Relaxed structures: Fm-3m NbN(100) on Pnma GdGaO3(001)

9 cells of NbN(100) on 2 of GdGaO3(001), with [02-1] along [110]; the film is strained by +0.8% and −4.8% in the plane and +1.0% along its normal. The learned potential PET-MAD placed the film on the substrate, for up to three pairs of terminations. DFT then relaxed up to 6 Å on each side of the interface, with the rest of the substrate held and the rest of the film rigid, and the same atoms of each slab alone.

The strained slab of Fm-3m NbN(100) alone (54 N and 54 Nb atoms), relaxed in r2SCAN+rVV10:
108
Lattice="5.5285 7.5784 0 -5.5285 7.5784 0 0 0 25.6" pbc="T T F"
N -0.849 3.224 7.014
N 1.616 4.906 7.01
N -2.682 5.75 7.011
N 4.075 6.593 7.008
N -0.22 7.431 7.013
N -4.518 8.272 7.021
N 2.232 9.117 7.026
N -2.074 9.96 7.021
N 0.382 11.643 7.01
Nb 1.293 2.804 7.388
Nb -0.534 5.321 7.384
Nb 1.921 7.012 7.387
Nb -2.367 7.85 7.389
Nb 4.386 8.694 7.389
Nb 0.073 9.539 7.39
Nb 2.523 11.226 7.387
Nb -1.764 12.062 7.383
Nb 0.687 13.748 7.385
Nb -0.736 3.201 9.325
Nb 1.7 4.889 9.328
Nb -2.623 5.73 9.328
Nb 4.13 6.573 9.325
Nb -0.159 7.418 9.325
Nb -4.443 8.258 9.329
Nb 2.325 9.094 9.33
Nb -1.971 9.936 9.329
Nb 0.491 11.625 9.328
N 1.416 2.779 9.524
N -0.46 5.311 9.513
N 1.987 6.996 9.526
N -2.3 7.832 9.528
N 4.47 8.673 9.527
N 0.181 9.517 9.528
N 2.645 11.194 9.521
N -1.668 12.039 9.513
N 0.756 13.735 9.519
N -0.802 3.23 11.593
N 1.658 4.911 11.597
N -2.649 5.757 11.597
N 4.103 6.601 11.593
N -0.194 7.44 11.592
N -4.488 8.279 11.599
N 2.271 9.122 11.601
N -2.032 9.968 11.596
N 0.43 11.648 11.595
Nb 1.329 2.814 11.832
Nb -0.51 5.341 11.83
Nb 1.936 7.026 11.834
Nb -2.354 7.87 11.834
Nb 4.407 8.709 11.833
Nb 0.102 9.55 11.832
Nb 2.565 11.236 11.832
Nb -1.732 12.078 11.83
Nb 0.707 13.763 11.834
N 1.615 2.679 13.925
Nb -0.534 3.101 13.924
Nb 1.923 4.785 13.924
N -0.228 5.205 13.925
Nb -2.377 5.627 13.924
Nb 4.38 6.469 13.924
N 2.229 6.89 13.925
Nb 0.08 7.311 13.924
N -2.071 7.732 13.925
Nb -4.22 8.153 13.924
N 4.686 8.574 13.925
Nb 2.537 8.996 13.924
N 0.387 9.416 13.925
Nb -1.763 9.838 13.924
N 2.844 11.1 13.925
Nb 0.694 11.522 13.924
N -1.456 11.942 13.925
N 1.001 13.626 13.925
N -0.532 3.1 16.099
N 1.925 4.784 16.099
N -2.375 5.626 16.099
N 4.382 6.468 16.099
N 0.082 7.31 16.099
N -4.218 8.152 16.099
N 2.539 8.994 16.099
N -1.76 9.836 16.099
N 0.697 11.52 16.099
Nb 1.618 2.68 16.31
Nb -0.225 5.206 16.31
Nb 2.232 6.89 16.31
Nb -2.067 7.732 16.31
Nb 4.69 8.574 16.31
Nb 0.39 9.416 16.31
Nb 2.847 11.1 16.31
Nb -1.453 11.942 16.31
Nb 1.004 13.627 16.31
Nb -0.52 3.099 18.242
Nb 1.937 4.783 18.242
Nb -2.363 5.625 18.242
Nb 4.394 6.467 18.242
Nb 0.094 7.309 18.242
Nb -4.206 8.151 18.242
Nb 2.551 8.993 18.242
Nb -1.749 9.835 18.242
Nb 0.708 11.519 18.242
N 1.63 2.678 18.534
N -0.213 5.204 18.534
N 2.244 6.888 18.534
N -2.056 7.73 18.534
N 4.701 8.572 18.534
N 0.401 9.414 18.534
N 2.858 11.098 18.534
N -1.442 11.94 18.534
N 1.016 13.624 18.534
